Relaxed point defects in MgMoN2 (P63/mmc)

Each is one defect in a periodic cell, named by the atoms that it adds and removes. Nearby atoms may have rearranged, and its site needn't be the most stable one. Unless it was free, the lattice is the bulk crystal's, which may come from another functional.

One Mo vacancy (Mg24Mo23N48, charge -3, atomic moments summing to 0.9 μB), loosely relaxed in r2SCAN+rVV10:
95
Lattice="8.7125 5.0302 0 0 10.0603 0 0 0 10.5056" pbc="T T T"
Mg 2.902 5.003 0.018
Mg 5.831 5.047 0.02
Mg 1.449 7.516 0.002
Mg 4.331 7.56 0.021
Mg 7.235 7.56 0.007
Mg 8.71 10.032 0.022
Mg 5.783 10.074 0.019
Mg 7.283 12.588 0.018
Mg 1.457 2.461 0.124
Mg 0.048 10.086 0.128
Mg 2.858 10.089 0.121
N 1.454 4.158 1.335
N 4.385 4.215 1.33
N 2.899 6.667 1.329
N 5.775 6.728 1.327
N 8.612 6.773 1.319
N 1.463 9.09 1.314
N 4.319 9.244 1.336
N 7.221 9.241 1.326
N 8.708 11.702 1.33
N 3.033 11.803 1.307
N 5.838 11.757 1.331
N 7.282 14.261 1.329
Mo 2.94 3.32 2.624
Mo 5.839 3.373 2.624
Mo 1.449 5.827 2.624
Mo 4.356 5.875 2.624
Mo 7.282 5.907 2.624
Mo 8.66 8.335 2.624
Mo 0.035 8.38 2.624
Mo 2.835 8.358 2.624
Mo 5.767 8.406 2.624
Mo 7.259 10.899 2.624
Mo 4.342 10.962 2.624
N 1.456 4.158 3.912
N 4.385 4.213 3.917
N 2.9 6.666 3.919
N 5.777 6.727 3.92
N 8.613 6.772 3.929
N 1.462 9.09 3.932
N 4.32 9.244 3.911
N 7.222 9.241 3.921
N 8.709 11.702 3.917
N 3.032 11.803 3.939
N 5.839 11.757 3.917
N 7.282 14.26 3.918
Mg 1.457 2.46 5.123
Mg 0.048 10.086 5.12
Mg 2.858 10.089 5.126
Mg 4.385 2.534 5.25
Mg 2.902 5.003 5.23
Mg 5.831 5.047 5.227
Mg 1.45 7.516 5.245
Mg 4.332 7.559 5.226
Mg 7.236 7.559 5.241
Mg 8.711 10.032 5.226
Mg 5.783 10.074 5.228
Mg 7.283 12.588 5.23
N 1.451 0.839 6.576
N 0.002 3.351 6.585
N 2.9 3.352 6.586
N 5.817 3.361 6.582
N 1.45 5.859 6.581
N 4.355 5.869 6.58
N 7.263 5.869 6.585
N 0 8.388 6.585
N 2.902 8.387 6.586
N 5.799 8.389 6.582
N 4.353 10.899 6.587
N 7.259 10.899 6.58
Mo 0.001 1.676 7.876
Mo 2.905 1.676 7.877
Mo 1.451 4.186 7.877
Mo 4.357 4.194 7.876
Mo 7.268 4.197 7.876
Mo 2.906 6.706 7.876
Mo 5.806 6.708 7.876
Mo 1.452 9.223 7.877
Mo 4.348 9.225 7.876
Mo 7.26 9.223 7.877
Mo 5.811 11.738 7.876
Mo 8.711 11.736 7.876
N 1.452 0.839 9.177
N 0.002 3.351 9.168
N 2.9 3.352 9.167
N 5.817 3.361 9.171
N 1.45 5.86 9.172
N 4.354 5.869 9.173
N 7.263 5.869 9.168
N -0.001 8.388 9.168
N 2.902 8.386 9.168
N 5.798 8.389 9.171
N 4.353 10.899 9.167
N 7.259 10.899 9.173
Mg 4.385 2.534 10.503

One Mo vacancy (Mg24Mo23N48, charge -5, atomic moments summing to 0.8 μB), loosely relaxed in r2SCAN+rVV10:
95
Lattice="8.7125 5.0302 0 0 10.0603 0 0 0 10.5056" pbc="T T T"
Mg 4.379 2.53 0.019
Mg 2.904 5.003 0.032
Mg 5.832 5.046 0.032
Mg 1.451 7.518 0.019
Mg 4.331 7.558 0.033
Mg 7.235 7.56 0.022
Mg 8.71 10.032 0.033
Mg 5.785 10.076 0.033
Mg 7.284 12.59 0.032
Mg 0.055 0.032 0.155
Mg 1.452 2.451 0.155
Mg 2.849 10.092 0.157
N 3.013 1.74 1.299
N 1.451 4.175 1.322
N 4.387 4.212 1.319
N 7.274 4.201 1.322
N 2.902 6.671 1.319
N 5.776 6.723 1.32
N 8.604 6.77 1.298
N 1.452 9.097 1.299
N 4.343 9.23 1.324
N 7.23 9.241 1.32
N 8.71 11.7 1.319
N 5.839 11.757 1.318
Mo 2.922 3.324 2.623
Mo 5.836 3.368 2.624
Mo 1.453 5.836 2.624
Mo 4.354 5.871 2.624
Mo 7.28 5.899 2.623
Mo 0.034 8.384 2.623
Mo 2.868 8.382 2.624
Mo 5.778 8.401 2.624
Mo 8.696 8.351 2.624
Mo 4.34 10.931 2.625
Mo 7.259 10.899 2.624
N 3.013 1.74 3.948
N 1.452 4.176 3.925
N 4.387 4.211 3.928
N 7.274 4.2 3.925
N 2.903 6.671 3.929
N 5.777 6.723 3.927
N 8.605 6.769 3.95
N 1.452 9.096 3.948
N 4.342 9.23 3.923
N 7.23 9.241 3.927
N 8.711 11.701 3.928
N 5.84 11.756 3.929
Mg 0.054 0.032 5.092
Mg 1.451 2.451 5.091
Mg 2.848 10.092 5.091
Mg 4.379 2.53 5.229
Mg 2.904 5.003 5.215
Mg 5.832 5.046 5.215
Mg 1.451 7.518 5.228
Mg 4.331 7.558 5.214
Mg 7.236 7.559 5.225
Mg 8.71 10.032 5.214
Mg 5.785 10.075 5.215
Mg 7.284 12.589 5.215
N 1.45 0.839 6.579
N 0.001 3.354 6.586
N 2.899 3.354 6.585
N 5.814 3.358 6.581
N 1.45 5.861 6.581
N 4.354 5.87 6.581
N 7.26 5.867 6.586
N 2.904 8.389 6.586
N 5.8 8.388 6.581
N 4.352 10.897 6.586
N 7.258 10.899 6.581
N 8.709 13.418 6.585
Mo 0.001 1.676 7.876
Mo 2.902 1.677 7.876
Mo 1.451 4.185 7.876
Mo 4.357 4.194 7.877
Mo 7.266 4.196 7.876
Mo 0 6.706 7.877
Mo 2.904 6.707 7.876
Mo 5.807 6.707 7.876
Mo 1.451 9.223 7.876
Mo 4.351 9.225 7.877
Mo 7.26 9.223 7.877
Mo 5.809 11.737 7.876
N 1.451 0.839 9.174
N 0.002 3.353 9.167
N 2.899 3.354 9.167
N 5.814 3.358 9.171
N 1.45 5.861 9.171
N 4.354 5.869 9.172
N 7.262 5.867 9.167
N 2.904 8.388 9.167
N 5.8 8.388 9.172
N 4.352 10.896 9.167
N 7.259 10.9 9.172
N 8.709 13.418 9.167

One interstitial N atom (Mg24Mo24N49, charge +1), loosely relaxed in r2SCAN+rVV10:
97
Lattice="8.7125 5.0302 0 0 10.0603 0 0 0 10.5056" pbc="T T T"
Mg 5.808 5.041 0.009
Mg 1.447 7.541 0.002
Mg 4.319 7.551 0.003
Mg 2.903 10.071 0.01
Mg 4.392 12.581 0.004
Mg 7.262 12.572 0.001
N 0.66 1.728 1.272
N 1.461 4.226 1.33
N 2.889 6.697 1.349
N 8.062 6.764 1.267
N 4.362 9.211 1.348
N 7.246 9.254 1.331
N 5.823 11.73 1.348
N 8.711 11.741 1.34
N 4.348 4.179 1.352
N 5.706 6.685 1.38
N 1.474 9.205 1.361
N 3.008 11.713 1.382
N 7.243 14.237 1.359
Mo 2.92 3.347 2.637
Mo 1.444 5.866 2.631
Mo 0 8.38 2.637
Mo 2.912 8.354 2.645
Mo 5.787 8.38 2.638
Mo 8.707 8.408 2.597
Mo 7.265 10.896 2.631
Mo 5.801 13.387 2.645
Mo 7.15 5.8 2.698
Mo 4.32 5.855 2.651
Mo 1.563 10.825 2.706
Mo 4.393 10.887 2.651
N 0 1.662 3.889
N 1.448 4.172 3.909
N 4.348 4.177 3.93
N -0.001 6.698 3.922
N 2.885 6.687 3.935
N 4.366 9.205 3.933
N 7.262 9.204 3.911
N 5.826 11.722 3.936
N 5.771 6.706 3.952
N 1.466 9.179 3.954
N 2.947 11.738 3.954
N 7.247 14.212 3.951
Mg 1.449 2.509 5.255
Mg 2.898 5.023 5.262
Mg 5.796 5.02 5.28
Mg 1.445 7.532 5.268
Mg 4.344 7.542 5.27
Mg 7.262 7.539 5.256
Mg 2.916 10.049 5.281
Mg 5.811 10.054 5.263
Mg 8.712 10.054 5.251
Mg 4.367 12.573 5.27
Mg 7.265 12.564 5.267
Mg 8.711 15.082 5.261
N 1.449 0.84 6.581
N 2.908 3.359 6.58
N 1.447 5.87 6.585
N 4.35 5.873 6.586
N 7.259 5.869 6.581
N 2.897 8.383 6.59
N 5.801 8.389 6.581
N 8.711 8.387 6.579
N 4.359 10.903 6.587
N 7.261 10.9 6.585
N 5.811 13.414 6.589
N 8.71 13.413 6.592
Mo 2.909 1.68 7.867
Mo 1.455 4.202 7.865
Mo 4.367 4.203 7.873
Mo 7.259 4.194 7.877
Mo 2.9 6.709 7.88
Mo 5.802 6.71 7.867
Mo 8.711 6.71 7.872
Mo 1.451 9.224 7.878
Mo 4.343 9.232 7.873
Mo 7.257 9.231 7.865
Mo 5.812 11.74 7.88
Mo 8.712 11.739 7.881
N 2.953 3.384 9.145
N 5.757 8.415 9.145
N 5.813 3.361 9.173
N 1.452 5.87 9.17
N 4.358 5.877 9.17
N 7.252 5.868 9.161
N 2.895 8.39 9.174
N 8.712 8.396 9.161
N 1.456 10.9 9.161
N 4.351 10.908 9.17
N 7.257 10.899 9.169
N 8.711 13.413 9.175
Mg 1.581 2.617 10.341
Mg 7.129 7.646 10.341
Mg 2.921 5.056 10.504
Mg 5.788 10.086 10.504
Mg 8.711 10.069 10.498
Mg 8.711 15.062 10.464

One interstitial N atom (Mg24Mo24N49, charge +3), loosely relaxed in r2SCAN+rVV10:
97
Lattice="8.7125 5.0302 0 0 10.0603 0 0 0 10.5056" pbc="T T T"
N 1.47 4.186 1.338
N 4.339 4.187 1.337
N 7.235 4.196 1.333
N 0.043 6.71 1.336
N 2.903 6.747 1.343
N 5.764 6.713 1.336
N 8.591 6.719 1.302
N 1.392 9.225 1.324
N 4.418 9.222 1.323
N 7.288 9.223 1.335
N 5.931 11.751 1.307
N 2.905 11.671 1.426
Mo 1.08 0.886 2.625
Mo 2.903 3.409 2.625
Mo 5.827 3.369 2.625
Mo 1.475 5.885 2.625
Mo 4.332 5.889 2.625
Mo 7.15 5.869 2.625
Mo 2.898 8.406 2.624
Mo 5.83 8.378 2.625
Mo 8.692 8.397 2.625
N 2.905 10.752 2.62
Mo 4.726 10.943 2.626
Mo 7.368 10.899 2.625
Mo 8.687 13.411 2.624
N 2.909 11.671 3.823
N 1.471 4.186 3.911
N 4.339 4.187 3.913
N 7.235 4.195 3.916
N 0.043 6.711 3.913
N 2.904 6.748 3.906
N 5.765 6.713 3.915
N 8.592 6.718 3.95
N 1.393 9.225 3.923
N 4.418 9.223 3.926
N 7.288 9.223 3.915
N 5.932 11.75 3.944
Mg 1.401 2.532 5.304
Mg 0.009 5.035 5.275
Mg 2.904 5.034 5.277
Mg 5.798 5.035 5.275
Mg 8.684 5.018 5.3
Mg 1.452 7.547 5.278
Mg 4.355 7.548 5.279
Mg 7.221 7.555 5.291
Mg 2.905 10.029 5.301
Mg 5.836 10.047 5.3
Mg 4.407 12.593 5.303
Mg 7.299 12.585 5.29
N 1.449 0.844 6.577
N 2.904 3.336 6.571
N 1.456 5.866 6.587
N 4.351 5.866 6.587
N 7.249 5.87 6.59
N 0.003 8.384 6.594
N 2.903 8.382 6.588
N 5.803 8.383 6.594
N 8.702 8.387 6.589
N 4.358 10.905 6.578
N 7.269 10.901 6.59
N 5.817 13.417 6.59
Mo 1.453 4.188 7.878
Mo 4.356 4.188 7.878
Mo 7.259 4.194 7.878
Mo 0.007 6.704 7.877
Mo 2.904 6.706 7.878
Mo 5.801 6.704 7.878
Mo 8.706 6.708 7.877
Mo 1.451 9.224 7.877
Mo 4.357 9.223 7.878
Mo 7.262 9.224 7.878
Mo 2.904 11.736 7.878
Mo 5.814 11.739 7.878
N 1.448 0.844 9.177
N 2.903 3.336 9.185
N 1.456 5.866 9.167
N 4.351 5.866 9.168
N 7.249 5.871 9.165
N 0.003 8.383 9.161
N 2.903 8.382 9.166
N 5.803 8.383 9.161
N 8.702 8.387 9.166
N 4.358 10.905 9.178
N 7.27 10.901 9.165
N 5.817 13.418 9.167
Mg 1.401 2.532 10.451
Mg 0.009 5.035 10.48
Mg 2.904 5.033 10.478
Mg 5.798 5.035 10.481
Mg 8.684 5.017 10.455
Mg 1.451 7.547 10.476
Mg 4.355 7.547 10.477
Mg 7.221 7.554 10.464
Mg 2.905 10.028 10.453
Mg 5.835 10.047 10.456
Mg 4.407 12.593 10.452
Mg 7.298 12.585 10.465

One interstitial N atom (Mg24Mo24N49, charge -3), relaxed in r2SCAN+rVV10:
97
Lattice="8.7125 5.0302 0 0 10.0603 0 0 0 10.5056" pbc="T T T"
Mg 4.387 2.533 0.006
Mg 2.914 5.029 0.034
Mg 5.802 5.042 0.032
Mg 1.451 7.508 0.006
Mg 4.347 7.54 0.035
Mg 7.229 7.564 0.001
Mg 5.807 10.07 0.034
Mg 8.701 10.056 0.032
Mg 7.265 12.564 0.033
N 1.419 0.836 0.601
N 1.45 4.189 1.344
N 4.382 4.218 1.34
N 7.264 4.195 1.341
N 2.915 6.673 1.345
N 5.776 6.717 1.342
N 4.356 9.222 1.349
N 7.235 9.247 1.344
N 5.842 11.744 1.344
N 8.703 11.701 1.339
N 8.441 6.87 1.462
N 1.461 8.917 1.457
N 3.161 11.883 1.451
Mo 1.438 0.84 2.418
Mo 2.946 3.393 2.658
Mo 5.823 3.363 2.652
Mo 1.451 5.851 2.654
Mo 4.357 5.867 2.656
Mo 7.202 5.89 2.662
Mo 2.918 8.326 2.668
Mo 5.793 8.393 2.656
Mo 8.665 8.428 2.666
Mo 4.408 10.916 2.664
Mo 7.26 10.9 2.656
Mo 8.701 13.356 2.658
N 2.911 1.684 3.928
N 8.703 6.712 3.928
N 1.449 9.212 3.928
N 1.452 4.208 3.953
N 4.371 4.208 3.962
N 7.247 4.185 3.951
N 2.912 6.685 3.964
N 5.784 6.712 3.965
N 4.37 9.215 3.957
N 7.243 9.242 3.966
N 5.828 11.742 3.961
N 8.705 11.715 3.964
Mg 0.011 0.007 5.178
Mg 1.452 2.501 5.177
Mg 4.354 2.515 5.23
Mg 2.903 5.028 5.249
Mg 5.81 5.03 5.249
Mg 1.451 7.547 5.231
Mg 7.261 7.545 5.233
Mg 2.889 10.07 5.177
Mg 7.26 12.577 5.248
Mg 0 5.029 5.251
Mg 4.354 7.549 5.25
Mg 5.804 10.061 5.25
N 1.451 0.839 6.486
N 2.908 3.368 6.569
N 5.806 3.354 6.588
N 1.45 5.869 6.589
N 4.354 5.871 6.591
N 7.246 5.866 6.568
N 2.911 8.374 6.569
N 5.806 8.385 6.589
N 8.708 8.396 6.568
N 4.367 10.897 6.569
N 7.257 10.899 6.591
N 8.702 13.403 6.568
Mo 0.007 1.673 7.812
Mo 2.902 1.675 7.811
Mo 1.452 9.226 7.811
Mo 1.453 4.193 7.867
Mo 4.361 4.195 7.879
Mo -0.001 6.7 7.878
Mo 2.903 6.703 7.879
Mo 5.805 6.71 7.876
Mo 4.355 9.222 7.869
Mo 7.257 9.222 7.877
Mo 5.812 11.74 7.878
Mo 7.259 14.25 7.866
N 1.457 10.898 8.905
N 2.909 3.352 9.16
N 5.815 3.359 9.172
N 1.45 5.858 9.172
N 4.355 5.871 9.181
N 7.257 5.874 9.158
N 0.002 8.377 9.158
N 2.898 8.383 9.16
N 5.797 8.389 9.172
N 8.708 8.381 9.159
N 4.354 10.903 9.16
N 7.257 10.897 9.181
Mg 1.455 2.621 10.47
Mg 2.983 10.014 10.481
Mg 8.605 15.027 10.453

One interstitial N atom (Mg24Mo24N49, charge -2, atomic moments summing to 0.8 μB), relaxed in r2SCAN+rVV10:
97
Lattice="8.7125 5.0302 0 0 10.0603 0 0 0 10.5056" pbc="T T T"
Mg 2.912 5.031 0.025
Mg 5.802 5.041 0.025
Mg 4.348 7.54 0.025
Mg 5.809 10.069 0.025
Mg 8.701 10.058 0.025
Mg 7.263 12.566 0.025
N 1.433 0.839 0.597
N 1.45 4.187 1.344
N 4.379 4.217 1.344
N 7.265 4.196 1.343
N 2.913 6.676 1.346
N 5.777 6.717 1.346
N 4.352 9.224 1.347
N 7.236 9.244 1.346
N 5.839 11.744 1.346
N 8.702 11.704 1.344
N 8.449 6.861 1.466
N 1.456 8.926 1.465
N 3.156 11.882 1.461
Mo 1.445 0.838 2.444
Mo 2.952 3.387 2.662
Mo 5.823 3.363 2.651
Mo 1.451 5.85 2.652
Mo 4.355 5.87 2.654
Mo 7.206 5.895 2.663
Mo 2.907 8.323 2.667
Mo 5.791 8.394 2.653
Mo 8.662 8.418 2.665
Mo 4.407 10.926 2.665
Mo 7.259 10.899 2.654
Mo 8.707 13.354 2.662
N 2.921 1.688 3.921
N 1.452 4.201 3.948
N 7.252 4.187 3.947
N 8.697 6.715 3.922
N 1.45 9.201 3.922
N 4.361 9.219 3.949
N 4.372 4.209 3.958
N 2.91 6.684 3.961
N 5.785 6.714 3.96
N 7.242 9.239 3.961
N 5.83 11.743 3.959
N 8.705 11.713 3.959
Mg 0.006 0.004 5.193
Mg 1.452 2.507 5.193
Mg 4.359 2.519 5.244
Mg 1.45 7.54 5.245
Mg 7.256 7.547 5.245
Mg 2.895 10.066 5.193
Mg 2.902 5.028 5.255
Mg 5.81 5.031 5.254
Mg 4.353 7.548 5.255
Mg 5.804 10.061 5.255
Mg 8.712 10.058 5.255
Mg 7.261 12.577 5.254
N 1.45 0.839 6.485
N 2.908 3.367 6.569
N 5.807 3.355 6.588
N 1.449 5.867 6.589
N 4.354 5.87 6.591
N 7.245 5.867 6.568
N 2.91 8.373 6.568
N 5.805 8.385 6.589
N 8.707 8.396 6.568
N 4.368 10.898 6.568
N 7.257 10.899 6.591
N 8.702 13.403 6.568
Mo 0.004 1.674 7.812
Mo 2.902 1.675 7.811
Mo 1.452 9.225 7.811
Mo 1.452 4.192 7.867
Mo 4.361 4.195 7.878
Mo 7.26 4.191 7.866
Mo -0.001 6.701 7.878
Mo 2.903 6.702 7.878
Mo 5.804 6.71 7.877
Mo 4.355 9.222 7.867
Mo 7.256 9.223 7.877
Mo 5.812 11.741 7.878
N 1.454 10.899 8.907
N 2.909 3.352 9.158
N 5.815 3.36 9.172
N 1.449 5.858 9.172
N 4.354 5.871 9.181
N 7.257 5.875 9.157
N 0.003 8.378 9.157
N 2.897 8.382 9.159
N 5.796 8.39 9.171
N 8.706 8.381 9.158
N 4.355 10.905 9.158
N 7.258 10.898 9.181
Mg 8.611 4.971 10.448
Mg 4.385 2.533 10.502
Mg 1.454 2.623 10.456
Mg 1.45 7.512 10.502
Mg 7.23 7.562 10.499
Mg 2.989 10.012 10.463

One interstitial Mg atom (Mg25Mo24N48, charge +1, atomic moments summing to 0.9 μB), loosely relaxed in r2SCAN+rVV10:
97
Lattice="8.7125 5.0302 0 0 10.0603 0 0 0 10.5056" pbc="T T T"
Mg 4.345 2.51 0.009
Mg 5.725 5.017 0.014
Mg 2.932 5.108 0.015
Mg 4.407 7.48 0.013
Mg 7.263 7.543 0.005
Mg 1.45 7.555 0.009
Mg 5.887 10.048 0.014
Mg 8.679 10.14 0.013
Mg 7.206 12.513 0.014
Mg 1.454 0.842 0.47
N 4.334 4.187 1.346
N 2.912 6.727 1.347
N 5.819 6.693 1.344
N 8.693 6.719 1.343
N 7.278 9.221 1.345
N 5.794 11.721 1.347
N 8.705 11.757 1.346
N 7.203 4.159 1.359
N 1.451 4.26 1.36
N 1.458 9.21 1.36
N 4.414 9.188 1.362
N 2.92 11.74 1.365
Mo 5.791 3.345 2.643
Mo 0.005 3.379 2.646
Mo 2.893 3.378 2.65
Mo 1.451 5.889 2.643
Mo 4.358 5.868 2.641
Mo 7.239 5.852 2.646
Mo 2.924 8.378 2.649
Mo 5.825 8.375 2.642
Mo 4.371 10.883 2.65
Mo 7.261 10.898 2.641
Mo 8.685 13.409 2.649
Mo 1.465 10.893 2.798
N 1.449 4.209 3.932
N 4.351 4.197 3.93
N 7.246 4.186 3.931
N 2.912 6.71 3.928
N 5.808 6.701 3.929
N 4.37 9.213 3.933
N 7.266 9.225 3.928
N 5.809 11.73 3.929
N 8.705 11.739 3.93
N 2.938 1.699 3.967
N 8.689 6.72 3.96
N 1.449 9.182 3.966
Mg 2.905 5.034 5.248
Mg 5.802 5.031 5.248
Mg 4.357 7.542 5.249
Mg 5.811 10.061 5.248
Mg 8.708 10.064 5.249
Mg 7.257 12.572 5.248
Mg 1.451 2.524 5.263
Mg 4.361 2.519 5.254
Mg 8.703 5.025 5.263
Mg 1.451 7.538 5.254
Mg 7.257 7.547 5.251
Mg 2.909 10.056 5.265
N 1.448 0.839 6.578
N 2.906 3.358 6.581
N 5.804 3.353 6.577
N 1.449 5.871 6.577
N 4.353 5.869 6.58
N 7.249 5.87 6.578
N 2.903 8.376 6.58
N 5.807 8.383 6.577
N 8.705 8.39 6.578
N 4.36 10.9 6.581
N 7.257 10.899 6.581
N 8.708 13.407 6.581
Mo 2.91 1.68 7.861
Mo 1.451 4.205 7.852
Mo 4.359 4.195 7.869
Mo 7.248 4.184 7.852
Mo 2.902 6.7 7.868
Mo 5.8 6.71 7.866
Mo 8.699 6.712 7.859
Mo 1.451 9.213 7.861
Mo 4.365 9.215 7.853
Mo 7.254 9.225 7.867
Mo 5.812 11.742 7.868
Mo 8.709 11.73 7.869
N 1.445 0.839 9.11
N 7.216 5.88 9.149
N 8.678 8.414 9.149
N 2.929 3.381 9.153
N 5.807 3.355 9.167
N 1.449 5.866 9.166
N 4.353 5.869 9.16
N 2.911 8.342 9.151
N 5.803 8.386 9.165
N 4.393 10.909 9.152
N 7.256 10.899 9.16
N 8.7 13.375 9.152
Mg 1.443 2.962 10.395
Mg 8.328 4.814 10.394
Mg 3.287 9.834 10.397

One interstitial Mo atom (Mg24Mo25N48, charge +4), loosely relaxed in r2SCAN+rVV10:
97
Lattice="8.7125 5.0302 0 0 10.0603 0 0 0 10.5056" pbc="T T T"
Mg 4.411 2.547 0.016
Mg 0.013 4.999 0.009
Mg 2.807 5.05 0.005
Mg 1.512 7.453 0.025
Mg 5.881 10.021 0.01
Mo 0.784 10.147 0.045
Mg 3.239 10.107 0.017
Mg 5.309 5.194 0.099
Mg 7.26 12.321 0.119
N 0.064 1.566 1.276
N 5.824 6.69 1.34
N 7.291 9.196 1.348
N 2.939 11.729 1.35
N 1.463 4.19 1.356
N 4.31 4.154 1.397
N 0.036 6.679 1.367
N 2.941 6.684 1.363
N 1.54 9.103 1.449
N 4.416 9.197 1.37
N 5.804 11.698 1.38
N 7.207 14.134 1.472
Mo 0.017 3.333 2.617
Mo 7.269 5.825 2.64
Mo 5.844 8.362 2.638
Mo 2.91 3.332 2.655
Mo 1.473 5.846 2.653
Mo 4.366 5.852 2.667
Mo 0.006 8.334 2.689
Mo 2.961 8.34 2.674
Mo 1.485 10.872 2.664
Mo 4.384 10.878 2.655
Mo 7.281 10.867 2.657
Mo 5.799 13.371 2.695
N 0.021 1.663 3.897
N 1.455 4.171 3.923
N 4.351 4.178 3.946
N 0.021 6.677 3.945
N 2.926 6.688 3.945
N 5.837 6.694 3.915
N 4.395 9.208 3.936
N 7.295 9.199 3.916
N 2.925 11.722 3.926
N 5.826 11.707 3.947
N 1.487 9.199 3.954
N 7.27 14.235 3.96
Mg 0.028 0.017 5.241
Mg 1.47 2.532 5.25
Mg 5.811 5.047 5.244
Mg 7.283 7.563 5.232
Mg 4.377 2.529 5.266
Mg 0.021 5.042 5.262
Mg 2.912 5.043 5.265
Mg 1.472 7.556 5.268
Mg 4.38 7.561 5.258
Mg 2.935 10.075 5.263
Mg 5.837 10.073 5.264
Mg 7.282 12.58 5.266
N 7.268 5.929 6.525
N 1.488 0.889 6.567
N 0.023 3.407 6.577
N 2.932 3.404 6.589
N 5.818 3.39 6.586
N 1.454 5.914 6.601
N 4.346 5.914 6.58
N 0.037 8.416 6.588
N 2.923 8.434 6.606
N 5.824 8.442 6.579
N 4.402 10.944 6.597
N 7.292 10.943 6.612
Mo 0.01 1.753 7.827
Mo 7.275 4.264 7.764
Mo 5.797 6.776 7.826
Mo 2.968 1.751 7.851
Mo 1.474 4.237 7.873
Mo 4.373 4.257 7.875
Mo 0.021 6.747 7.899
Mo 2.903 6.766 7.874
Mo 1.484 9.281 7.86
Mo 4.388 9.273 7.876
Mo 7.283 9.262 7.875
Mo 5.854 11.787 7.893
N 7.21 5.998 9.039
N 1.548 1.001 9.074
N 4.306 5.956 9.133
N 0.025 3.377 9.161
N 2.952 3.414 9.159
N 5.873 3.466 9.213
N 1.452 5.901 9.169
N 2.923 8.448 9.183
N 5.826 8.415 9.153
N 0.053 8.537 9.23
N 7.295 10.911 9.17
N 4.434 10.962 9.16
Mg 7.324 4.532 10.186
Mg 1.547 2.666 10.495
Mg 7.273 7.531 10.483
Mg 4.362 7.612 10.503

One interstitial Mo atom (Mg24Mo25N48, charge +2), loosely relaxed in r2SCAN+rVV10:
97
Lattice="8.7125 5.0302 0 0 10.0603 0 0 0 10.5056" pbc="T T T"
Mg 4.415 2.551 0.011
Mg 1.622 2.733 0.011
Mg 0.032 5.001 0.001
Mg 2.869 5.103 0.005
Mg 4.346 7.589 0.001
Mg 5.854 9.995 0.005
Mg 3.182 10.101 0.012
Mg 5.507 5.167 0.082
Mo 0.761 10.496 0.135
Mg 7.225 12.248 0.081
N 0.011 1.726 1.427
N 2.967 1.713 1.391
N 1.474 4.227 1.363
N 4.327 4.196 1.376
N 0.02 6.7 1.351
N 2.916 6.73 1.355
N 5.813 6.731 1.354
N 1.502 9.207 1.428
N 4.398 9.223 1.366
N 7.284 9.222 1.355
N 5.795 11.713 1.375
N 7.163 4.139 1.454
Mo 1.464 5.884 2.648
Mo 5.827 8.39 2.648
Mo 1.484 0.857 2.715
Mo 5.791 3.345 2.691
Mo 0.013 3.382 2.655
Mo 2.924 3.369 2.664
Mo 4.356 5.885 2.659
Mo 7.248 5.877 2.669
Mo -0.001 8.371 2.668
Mo 2.935 8.382 2.656
Mo 4.379 10.91 2.665
Mo 7.272 10.893 2.658
N 1.461 4.21 3.94
N 0.013 6.704 3.934
N 2.917 6.716 3.937
N 5.813 6.721 3.935
N 4.375 9.221 3.94
N 7.276 9.228 3.936
N 0.008 1.7 3.952
N 2.936 1.695 3.954
N 4.353 4.21 3.951
N 7.261 4.193 3.955
N 1.476 9.216 3.953
N 5.822 11.726 3.951
Mg 0.018 0.011 5.246
Mg 5.81 5.048 5.249
Mg 7.275 12.57 5.248
Mg 1.471 2.539 5.267
Mg 4.379 2.529 5.268
Mg 0.018 5.038 5.262
Mg 2.917 5.047 5.264
Mg 1.472 7.548 5.256
Mg 4.371 7.558 5.262
Mg 7.273 7.562 5.257
Mg 2.932 10.066 5.267
Mg 5.828 10.064 5.264
N 7.264 5.9 6.541
N 0.028 8.374 6.541
N 1.484 0.86 6.556
N 0.023 3.371 6.588
N 2.937 3.39 6.581
N 5.812 3.358 6.565
N 1.477 5.871 6.58
N 4.358 5.89 6.583
N 2.928 8.396 6.588
N 5.82 8.406 6.582
N 4.403 10.912 6.58
N 7.279 10.893 6.582
Mo 7.273 4.199 7.749
Mo 0.017 1.7 7.839
Mo 2.978 1.721 7.828
Mo 0.021 6.688 7.843
Mo 5.801 6.735 7.844
Mo 1.478 9.228 7.839
Mo 1.479 4.205 7.874
Mo 4.385 4.223 7.878
Mo 2.912 6.732 7.874
Mo 4.378 9.242 7.873
Mo 7.284 9.218 7.874
Mo 5.848 11.749 7.878
N 1.585 0.92 9.021
N 7.194 5.908 9.094
N 8.711 13.336 9.092
N 0.033 3.343 9.177
N 2.969 3.393 9.159
N 5.901 3.408 9.202
N 1.457 5.881 9.163
N 4.333 5.915 9.158
N 2.909 8.423 9.177
N 5.819 8.384 9.164
N 4.422 10.938 9.158
N 7.286 10.857 9.157
Mg 7.566 4.368 10.155
Mg 7.27 7.529 10.497
Mg 1.44 7.562 10.496
